Relaxed structures from a DFT study of NH2NH adsorbed on Mo(110) precovered with 2.9 (CH3)3CN per nm²

They can include metastable forms and reference structures, such as a clean host or a free molecule. Learned potentials proposed many of the starting structures, and made any amorphous part.

A slab (C20H48Mo100N7), relaxed in rev-vdW-DF2 with the first 50 atoms held:
175
Lattice="13.6343 0 0 -4.5448 12.8545 0 0 0 25" pbc="T T F"
Mo 0 0 6
Mo 2.727 0 6
Mo 5.454 0 6
Mo 8.181 0 6
Mo 10.907 0 6
Mo -0.909 2.571 6
Mo 1.818 2.571 6
Mo 4.545 2.571 6
Mo 7.272 2.571 6
Mo 9.998 2.571 6
Mo -1.818 5.142 6
Mo 0.909 5.142 6
Mo 3.636 5.142 6
Mo 6.363 5.142 6
Mo 9.089 5.142 6
Mo -2.727 7.713 6
Mo 0 7.713 6
Mo 2.727 7.713 6
Mo 5.454 7.713 6
Mo 8.181 7.713 6
Mo -3.636 10.284 6
Mo -0.909 10.284 6
Mo 1.818 10.284 6
Mo 4.545 10.284 6
Mo 7.272 10.284 6
Mo 0.909 1.286 8.226
Mo 3.636 1.286 8.226
Mo 6.363 1.286 8.226
Mo 9.089 1.286 8.226
Mo 11.816 1.286 8.226
Mo 0 3.856 8.226
Mo 2.727 3.856 8.226
Mo 5.454 3.856 8.226
Mo 8.181 3.856 8.226
Mo 10.907 3.856 8.226
Mo -0.909 6.427 8.226
Mo 1.818 6.427 8.226
Mo 4.545 6.427 8.226
Mo 7.272 6.427 8.226
Mo 9.999 6.427 8.226
Mo -1.818 8.998 8.226
Mo 0.909 8.998 8.226
Mo 3.636 8.998 8.226
Mo 6.363 8.998 8.226
Mo 9.089 8.998 8.226
Mo -2.727 11.569 8.226
Mo 0 11.569 8.226
Mo 2.727 11.569 8.226
Mo 5.454 11.569 8.226
Mo 8.181 11.569 8.226
Mo -0.901 2.56 10.449
Mo 1.821 2.569 10.395
Mo 9.997 2.582 10.44
Mo 6.357 5.122 10.446
Mo 11.801 5.138 10.429
Mo 5.469 7.718 10.44
Mo -3.631 10.296 10.438
Mo 1.832 10.273 10.398
Mo 7.283 10.271 10.443
Mo 2.728 0.01 10.455
Mo 8.182 0.011 10.47
Mo 13.627 0 10.472
Mo 4.538 2.572 10.46
Mo 7.27 2.557 10.452
Mo 0.907 5.13 10.467
Mo 3.642 5.147 10.473
Mo 9.083 5.144 10.483
Mo -2.721 7.73 10.465
Mo -0.003 7.706 10.473
Mo 2.741 7.718 10.475
Mo 8.193 7.714 10.485
Mo -0.896 10.282 10.462
Mo 4.543 10.286 10.454
Mo 0.92 12.844 10.462
Mo 6.364 12.852 10.482
Mo 9.084 1.224 12.647
Mo 0.929 1.309 12.627
Mo 3.626 1.27 12.575
Mo 2.732 3.802 12.645
Mo 5.507 3.834 12.641
Mo 0.022 3.889 12.57
Mo 8.13 3.916 12.643
Mo 10.995 3.85 12.6
Mo 1.83 6.421 12.604
Mo -0.869 6.453 12.642
Mo -1.85 9.01 12.648
Mo 0.934 9.027 12.639
Mo 3.631 8.973 12.588
Mo 6.342 9.03 12.626
Mo -2.673 11.515 12.572
Mo 2.707 11.523 12.623
Mo 5.527 11.512 12.582
Mo 0.009 11.56 12.574
Mo 6.33 1.279 12.65
Mo 11.749 1.322 12.653
Mo 10.036 6.343 12.679
Mo 4.546 6.404 12.658
Mo 7.261 6.479 12.662
Mo 9.099 8.991 12.656
Mo 8.226 11.626 12.678
N 7.663 0.27 13.942
N 4.089 4.753 13.945
N -0.449 8.084 13.943
N 13.165 0.454 13.954
N 7.706 8.092 13.972
N 10.21 4.874 14.319
N 8.998 4.174 14.714
H 10.835 4.985 15.129
H 9.248 3.297 15.185
H 8.422 4.746 15.344
H 5.005 11.811 15.302
C 7.675 0.056 15.42
C 13.301 0.554 15.44
H 0.383 2.619 15.372
C 4.041 4.668 15.44
C -0.396 8.073 15.434
H 6.353 9.948 15.427
H 8.875 10.093 15.358
H 3.561 10.768 15.379
H 1.296 11.748 15.444
H 1.851 0.548 15.479
H 5.056 2.745 15.527
H 2.603 3.038 15.496
H 1.38 6.846 15.47
C 7.71 8.258 15.459
H 1.722 8.596 15.546
H -3.419 11.781 15.511
H 12.259 2.463 15.587
H 6.153 4.146 15.562
H 1.857 4.654 15.559
H -0.929 5.975 15.614
H -2.329 7.094 15.62
H 5.523 8.391 15.561
H 9.844 8.634 15.634
H -1.881 9.666 15.622
H -0.2 10.231 15.626
H 5.581 0.635 15.682
H 5.186 6.469 15.734
H 3.441 6.75 15.677
H 11.19 0.283 15.819
H 9.272 1.475 15.778
H 7.12 6.185 15.764
H 7.561 11.618 15.797
C 4.008 11.7 15.763
C -0.402 2.028 15.87
H 7.61 2.173 15.876
C 5.184 3.764 15.923
C 2.716 4.057 15.904
C 1.037 7.805 15.894
C 6.41 8.95 15.889
C 8.895 9.128 15.887
C 1.706 12.65 15.926
C -3.533 12.814 15.883
C 4.216 6.062 16.038
H 8.881 6.518 15.959
C -1.297 6.954 15.973
C -0.866 9.429 15.976
C 8.236 1.3 16.117
C 7.864 6.899 16.147
C 7.595 12.669 16.11
H 4.144 11.603 16.853
H -0.272 2.115 16.962
H 5.206 3.718 17.024
H 2.684 3.996 17.005
H 1.096 7.737 16.993
H 6.372 9.071 16.984
H 8.873 9.319 16.973
H 1.705 12.499 17.018
H -3.455 12.797 16.983
H 4.18 6.029 17.14
H -1.294 6.946 17.075
H -0.868 9.426 17.079
H 8.249 1.167 17.21
H 7.729 6.99 17.237
H 7.689 12.706 17.207

A slab (C20H48Mo100N7), relaxed in rev-vdW-DF2 with the first 50 atoms held:
175
Lattice="13.6343 0 0 -4.5448 12.8545 0 0 0 25" pbc="T T F"
Mo 0 0 6
Mo 2.727 0 6
Mo 5.454 0 6
Mo 8.181 0 6
Mo 10.907 0 6
Mo -0.909 2.571 6
Mo 1.818 2.571 6
Mo 4.545 2.571 6
Mo 7.272 2.571 6
Mo 9.998 2.571 6
Mo -1.818 5.142 6
Mo 0.909 5.142 6
Mo 3.636 5.142 6
Mo 6.363 5.142 6
Mo 9.089 5.142 6
Mo -2.727 7.713 6
Mo 0 7.713 6
Mo 2.727 7.713 6
Mo 5.454 7.713 6
Mo 8.181 7.713 6
Mo -3.636 10.284 6
Mo -0.909 10.284 6
Mo 1.818 10.284 6
Mo 4.545 10.284 6
Mo 7.272 10.284 6
Mo 0.909 1.286 8.226
Mo 3.636 1.286 8.226
Mo 6.363 1.286 8.226
Mo 9.089 1.286 8.226
Mo 11.816 1.286 8.226
Mo 0 3.856 8.226
Mo 2.727 3.856 8.226
Mo 5.454 3.856 8.226
Mo 8.181 3.856 8.226
Mo 10.907 3.856 8.226
Mo -0.909 6.427 8.226
Mo 1.818 6.427 8.226
Mo 4.545 6.427 8.226
Mo 7.272 6.427 8.226
Mo 9.999 6.427 8.226
Mo -1.818 8.998 8.226
Mo 0.909 8.998 8.226
Mo 3.636 8.998 8.226
Mo 6.363 8.998 8.226
Mo 9.089 8.998 8.226
Mo -2.727 11.569 8.226
Mo 0 11.569 8.226
Mo 2.727 11.569 8.226
Mo 5.454 11.569 8.226
Mo 8.181 11.569 8.226
Mo 1.843 2.567 10.445
Mo 3.644 5.12 10.444
Mo 6.37 5.144 10.447
Mo 1.828 10.277 10.396
Mo 7.29 10.271 10.386
Mo -1.828 12.84 10.438
Mo 0.004 0.009 10.466
Mo 8.168 0.016 10.47
Mo 10.914 0.005 10.464
Mo -0.891 2.562 10.461
Mo 4.541 2.563 10.471
Mo 7.262 2.568 10.458
Mo 10.004 2.58 10.456
Mo 0.895 5.141 10.461
Mo 9.096 5.144 10.476
Mo 11.811 5.136 10.45
Mo -2.711 7.719 10.455
Mo -0.003 7.72 10.477
Mo 2.735 7.706 10.475
Mo 5.455 7.701 10.467
Mo 8.199 7.72 10.47
Mo -0.899 10.283 10.462
Mo 4.552 10.284 10.456
Mo 9.99 10.281 10.453
Mo 0.905 12.847 10.469
Mo 5.508 11.53 12.532
Mo 6.421 1.319 12.644
Mo 10.98 3.834 12.629
Mo 0.006 3.872 12.571
Mo 2.713 3.862 12.62
Mo 8.193 3.914 12.649
Mo 1.904 6.376 12.575
Mo 7.25 6.418 12.584
Mo -1.857 9.019 12.643
Mo 0.916 8.993 12.64
Mo 3.597 9.026 12.637
Mo 6.395 9.022 12.632
Mo 9.089 8.984 12.597
Mo -2.65 11.531 12.58
Mo 2.75 11.516 12.631
Mo 8.189 11.528 12.629
Mo 0.01 11.589 12.565
Mo 0.897 1.244 12.653
Mo 9.099 1.218 12.656
Mo 3.639 1.28 12.657
Mo 11.768 1.291 12.652
Mo 5.474 3.858 12.679
Mo 4.557 6.45 12.675
Mo 10.018 6.416 12.662
Mo -0.877 6.454 12.686
N 13.118 0.281 13.94
N 5.008 8.118 13.943
N 4.066 2.88 13.953
N 9.629 4.743 13.951
N -0.467 8.125 13.959
N 7.698 0.888 14.327
N 3.01 12.351 14.739
H 7.665 1.499 15.154
H 3.849 12.027 15.24
C 13.133 0.129 15.427
H 2.898 0.91 15.408
C 3.959 2.826 15.445
H 1.847 3.386 15.382
C 9.695 4.768 15.444
H 10.801 6.611 15.405
C 5.095 8.143 15.432
C -0.345 8.279 15.443
H 1.779 8.775 15.36
H 0.698 10.193 15.377
H -3.085 12.029 15.393
H 2.187 12.239 15.351
H 11.812 4.235 15.474
H 6.85 6.876 15.452
H 7.228 8.617 15.509
H 5.345 10.295 15.529
H 9.188 10.879 15.455
H 6.844 11.695 15.466
H 11.004 0.57 15.642
H 4.647 0.77 15.649
H 10.699 2.848 15.582
H 2.95 4.747 15.633
H 9.059 6.844 15.647
H -1.629 10.015 15.63
H -0.659 2.279 15.73
H 5.48 4.356 15.685
H 7.539 4.79 15.655
H 4.495 6.085 15.672
H 0.837 6.472 15.703
H 3.133 7.224 15.685
H -2.528 8.49 15.671
H 3.648 9.753 15.652
H 0.998 1.646 15.784
H 6.082 2.693 15.836
H 8.275 3.174 15.768
H -0.908 6.198 15.835
C 0.849 9.18 15.789
C -4.087 11.853 15.826
C 3.762 1.376 15.907
C 2.773 3.695 15.89
C 10.86 3.888 15.909
C 9.915 6.205 15.909
C 6.53 7.845 15.874
C 7.178 12.638 15.925
C 8.401 4.232 16.041
C 4.17 7.076 16.018
C -1.6 8.976 15.994
C 4.682 9.526 15.953
C -0.039 1.438 16.068
C 5.241 3.358 16.078
C -0.105 6.904 16.081
H 0.97 9.256 16.883
H -3.982 11.797 16.922
H 3.606 1.331 16.998
H 2.619 3.618 16.979
H 10.948 3.905 17.008
H 10.078 6.256 16.998
H 6.602 7.785 16.973
H 7.174 12.523 17.022
H 8.412 4.306 17.141
H 4.197 7.087 17.12
H -1.575 8.995 17.096
H 4.749 9.561 17.053
H -0.09 1.375 17.168
H 5.146 3.421 17.174
H -0.035 6.988 17.178

A slab (C20H48Mo100N7), relaxed in rev-vdW-DF2 with the first 50 atoms held:
175
Lattice="13.6343 0 0 -4.5448 12.8545 0 0 0 25" pbc="T T F"
Mo 0 0 6
Mo 2.727 0 6
Mo 5.454 0 6
Mo 8.181 0 6
Mo 10.907 0 6
Mo -0.909 2.571 6
Mo 1.818 2.571 6
Mo 4.545 2.571 6
Mo 7.272 2.571 6
Mo 9.998 2.571 6
Mo -1.818 5.142 6
Mo 0.909 5.142 6
Mo 3.636 5.142 6
Mo 6.363 5.142 6
Mo 9.089 5.142 6
Mo -2.727 7.713 6
Mo 0 7.713 6
Mo 2.727 7.713 6
Mo 5.454 7.713 6
Mo 8.181 7.713 6
Mo -3.636 10.284 6
Mo -0.909 10.284 6
Mo 1.818 10.284 6
Mo 4.545 10.284 6
Mo 7.272 10.284 6
Mo 0.909 1.286 8.226
Mo 3.636 1.286 8.226
Mo 6.363 1.286 8.226
Mo 9.089 1.286 8.226
Mo 11.816 1.286 8.226
Mo 0 3.856 8.226
Mo 2.727 3.856 8.226
Mo 5.454 3.856 8.226
Mo 8.181 3.856 8.226
Mo 10.907 3.856 8.226
Mo -0.909 6.427 8.226
Mo 1.818 6.427 8.226
Mo 4.545 6.427 8.226
Mo 7.272 6.427 8.226
Mo 9.999 6.427 8.226
Mo -1.818 8.998 8.226
Mo 0.909 8.998 8.226
Mo 3.636 8.998 8.226
Mo 6.363 8.998 8.226
Mo 9.089 8.998 8.226
Mo -2.727 11.569 8.226
Mo 0 11.569 8.226
Mo 2.727 11.569 8.226
Mo 5.454 11.569 8.226
Mo 8.181 11.569 8.226
Mo 1.825 2.558 10.383
Mo 7.266 2.56 10.448
Mo 10.001 2.58 10.44
Mo 6.359 5.116 10.44
Mo 11.809 5.143 10.439
Mo 5.485 7.718 10.433
Mo -3.634 10.296 10.436
Mo 1.836 10.268 10.407
Mo 7.284 10.271 10.444
Mo 2.73 0.006 10.453
Mo 8.181 0.009 10.476
Mo -0.899 2.56 10.45
Mo 4.535 2.57 10.453
Mo 0.911 5.135 10.474
Mo 9.089 5.143 10.486
Mo 3.633 5.157 10.461
Mo -2.721 7.724 10.472
Mo 0.003 7.707 10.485
Mo 2.739 7.712 10.481
Mo 8.196 7.712 10.483
Mo -0.896 10.28 10.458
Mo 4.543 10.284 10.461
Mo 0.92 12.841 10.462
Mo 6.368 12.852 10.481
Mo 9.081 12.85 10.469
Mo 9.079 1.226 12.64
Mo 0.941 1.307 12.615
Mo 3.626 1.281 12.587
Mo 6.319 1.28 12.639
Mo 2.73 3.784 12.609
Mo 5.535 3.83 12.612
Mo 11 3.849 12.604
Mo 0.021 3.885 12.563
Mo 8.129 3.897 12.641
Mo 4.589 6.416 12.629
Mo -1.86 9.018 12.637
Mo 0.942 8.997 12.644
Mo 3.63 8.987 12.585
Mo 6.358 9.027 12.623
Mo -2.674 11.51 12.57
Mo 2.713 11.53 12.65
Mo 5.535 11.51 12.583
Mo 0.012 11.565 12.561
Mo 11.762 1.315 12.654
Mo 10.027 6.327 12.68
Mo 1.894 6.375 12.7
Mo -0.836 6.455 12.663
Mo 7.243 6.46 12.678
Mo 9.096 8.979 12.661
Mo 8.226 11.618 12.685
N 7.644 0.316 13.942
N 3.329 5.297 13.932
N -0.492 8.128 13.947
N 13.205 0.443 13.95
N 7.711 8.056 13.977
N 10.205 4.848 14.333
N 9.002 4.119 14.717
H 5.522 4.296 15.106
H 10.829 4.952 15.144
H 9.272 3.232 15.165
H 4.245 3.046 15.29
C 7.584 0.223 15.431
C 13.382 0.557 15.434
H 1.893 1.011 15.377
H -0.03 2.732 15.375
H 8.414 4.665 15.36
C 3.512 5.098 15.405
C -0.486 8.19 15.437
H 9.148 9.809 15.393
H 6.547 10.039 15.426
H 1.433 7.231 15.535
C 7.689 8.19 15.468
H 5.535 8.588 15.535
H -2.139 9.624 15.496
H 2.801 10.909 15.477
H 1.262 11.816 15.473
H -3.032 12.127 15.461
H 5.796 1.437 15.613
H 11.938 2.177 15.637
H 1.957 3.607 15.628
C 4.586 4.03 15.646
H 6.891 6.16 15.649
H 4.968 6.664 15.598
H -2.288 6.989 15.618
H 1.528 9.004 15.58
H -0.528 10.362 15.57
H 4.956 12.107 15.604
H 9.6 1.027 15.667
H 7.298 2.38 15.66
H -0.774 6.046 15.677
H 9.834 8.217 15.747
C 1.205 0.271 15.821
H 1.365 5.265 15.833
H 6.89 12.566 15.845
C -0.641 1.972 15.887
H 3.32 7.241 15.851
C 0.953 8.133 15.935
C 8.975 8.87 15.942
C 6.476 9.038 15.879
C -1.127 9.503 15.908
H 8.212 11.384 15.866
C 2.292 11.809 15.863
C 9.002 0.157 15.99
C 6.833 1.438 15.985
C 2.21 4.596 16.041
C 3.999 6.403 16.04
C -1.257 6.987 15.998
H 8.633 6.346 16.067
C 7.636 6.809 16.136
C 7.931 12.406 16.139
H 4.837 3.951 16.717
H 1.324 0.295 16.917
H -0.503 2.078 16.976
H 0.999 8.1 17.037
H 8.935 9.09 17.022
H 6.435 9.152 16.975
H -1.189 9.527 17.009
H 2.251 11.741 16.963
H 8.999 0.111 17.092
H 6.807 1.409 17.087
H 2.326 4.501 17.133
H 4.13 6.287 17.128
H -1.281 7.013 17.1
H 7.381 6.897 17.204
H 8.013 12.506 17.233

A slab (C20H48Mo100N7), relaxed in rev-vdW-DF2 with the first 50 atoms held:
175
Lattice="13.6343 0 0 -4.5448 12.8545 0 0 0 25" pbc="T T F"
Mo 0 0 6
Mo 2.727 0 6
Mo 5.454 0 6
Mo 8.181 0 6
Mo 10.907 0 6
Mo -0.909 2.571 6
Mo 1.818 2.571 6
Mo 4.545 2.571 6
Mo 7.272 2.571 6
Mo 9.998 2.571 6
Mo -1.818 5.142 6
Mo 0.909 5.142 6
Mo 3.636 5.142 6
Mo 6.363 5.142 6
Mo 9.089 5.142 6
Mo -2.727 7.713 6
Mo 0 7.713 6
Mo 2.727 7.713 6
Mo 5.454 7.713 6
Mo 8.181 7.713 6
Mo -3.636 10.284 6
Mo -0.909 10.284 6
Mo 1.818 10.284 6
Mo 4.545 10.284 6
Mo 7.272 10.284 6
Mo 0.909 1.286 8.226
Mo 3.636 1.286 8.226
Mo 6.363 1.286 8.226
Mo 9.089 1.286 8.226
Mo 11.816 1.286 8.226
Mo 0 3.856 8.226
Mo 2.727 3.856 8.226
Mo 5.454 3.856 8.226
Mo 8.181 3.856 8.226
Mo 10.907 3.856 8.226
Mo -0.909 6.427 8.226
Mo 1.818 6.427 8.226
Mo 4.545 6.427 8.226
Mo 7.272 6.427 8.226
Mo 9.999 6.427 8.226
Mo -1.818 8.998 8.226
Mo 0.909 8.998 8.226
Mo 3.636 8.998 8.226
Mo 6.363 8.998 8.226
Mo 9.089 8.998 8.226
Mo -2.727 11.569 8.226
Mo 0 11.569 8.226
Mo 2.727 11.569 8.226
Mo 5.454 11.569 8.226
Mo 8.181 11.569 8.226
Mo 10.004 2.582 10.447
Mo 0.915 5.138 10.438
Mo 6.371 5.147 10.446
Mo 10.893 7.717 10.413
Mo 1.794 10.278 10.441
Mo 7.288 10.27 10.395
Mo 0.012 0.001 10.472
Mo 5.449 0.009 10.461
Mo 8.159 0.016 10.463
Mo 10.914 0.002 10.457
Mo -0.886 2.559 10.452
Mo 1.849 2.566 10.451
Mo 4.542 2.568 10.473
Mo 7.262 2.575 10.461
Mo 3.652 5.122 10.454
Mo 9.089 5.14 10.476
Mo -1.822 5.15 10.454
Mo -0.015 7.716 10.46
Mo 2.736 7.701 10.457
Mo 5.451 7.706 10.473
Mo 8.191 7.724 10.469
Mo -0.909 10.285 10.482
Mo 4.543 10.286 10.456
Mo 9.994 10.271 10.47
Mo -1.813 12.842 10.455
Mo 5.505 11.544 12.533
Mo 9.097 1.231 12.635
Mo 6.4 1.327 12.627
Mo 11.757 1.297 12.643
Mo 0.014 3.842 12.562
Mo 10.974 3.818 12.617
Mo 2.71 3.875 12.614
Mo -0.902 6.407 12.565
Mo 1.827 6.426 12.56
Mo 7.268 6.427 12.579
Mo 0.922 8.954 12.636
Mo 9.09 8.99 12.605
Mo 3.582 9.054 12.625
Mo 2.761 11.545 12.636
Mo 8.178 11.534 12.645
Mo -2.718 11.576 12.589
Mo 0.886 1.254 12.662
Mo 3.65 1.271 12.681
Mo 5.484 3.894 12.671
Mo 8.211 3.939 12.654
Mo 10.027 6.434 12.659
Mo 4.567 6.484 12.679
Mo -1.842 8.942 12.655
Mo 6.382 9.024 12.652
Mo -0.035 11.542 12.676
N 4.081 2.927 13.94
N 13.07 0.316 13.951
N 9.711 4.762 13.964
N 4.936 8.192 13.958
N -0.439 9.858 13.962
N 7.697 0.943 14.302
N 3.029 12.414 14.735
H 7.695 1.567 15.118
H 3.874 12.108 15.234
H -2.137 8.217 15.343
C 13.042 0.237 15.442
C 4.044 2.996 15.434
H 2.969 4.895 15.44
C 4.963 8.317 15.447
C -0.522 9.677 15.447
H 5.054 10.477 15.45
H 2.217 12.313 15.361
H 10.04 2.614 15.529
H 1.918 3.472 15.497
H 11.981 4.377 15.466
H 5.607 4.527 15.477
C 9.832 4.782 15.452
H -2.066 6.101 15.459
H 0.314 7.658 15.458
H 7.032 9.008 15.547
H 3.389 9.827 15.489
H 6.854 11.671 15.505
H -3.125 12.276 15.494
H 10.881 0.521 15.572
H 2.938 1.133 15.615
H 9.112 6.83 15.63
H 6.829 7.245 15.62
H 1.528 8.956 15.573
H -2.692 9.89 15.57
H 9.215 11.049 15.57
H 4.705 0.953 15.72
H 0.753 1.913 15.718
H 12.669 2.365 15.677
H 7.848 5.572 15.733
H 3.084 7.239 15.672
H 6.186 2.874 15.764
H 8.384 3.225 15.836
H 4.546 6.233 15.832
C -1.912 9.171 15.85
H -0.945 11.78 15.774
C 2.869 3.887 15.862
C 11.272 5.12 15.863
C 0.522 8.648 15.896
C 4.413 9.685 15.869
H 0.773 11.341 15.947
C -4.12 12.051 15.916
C 7.101 12.662 15.919
C -0.253 1.606 16.034
C 3.858 1.593 16.01
C 9.455 3.408 16.017
C 5.36 3.571 15.969
C 8.878 5.828 16.024
C 6.401 8.197 15.951
C 4.11 7.212 16.07
C -0.258 11.009 16.146
H -1.96 9.001 16.938
H 2.818 3.966 16.961
H 11.362 5.148 16.961
H 0.522 8.553 16.995
H 4.408 9.773 16.968
H -4.04 12.038 17.015
H 7.072 12.607 17.019
H -0.283 1.576 17.135
H 3.793 1.622 17.111
H 9.629 3.373 17.105
H 5.304 3.737 17.058
H 8.933 5.857 17.125
H 6.436 8.236 17.053
H 4.07 7.315 17.166
H -0.381 10.916 17.237
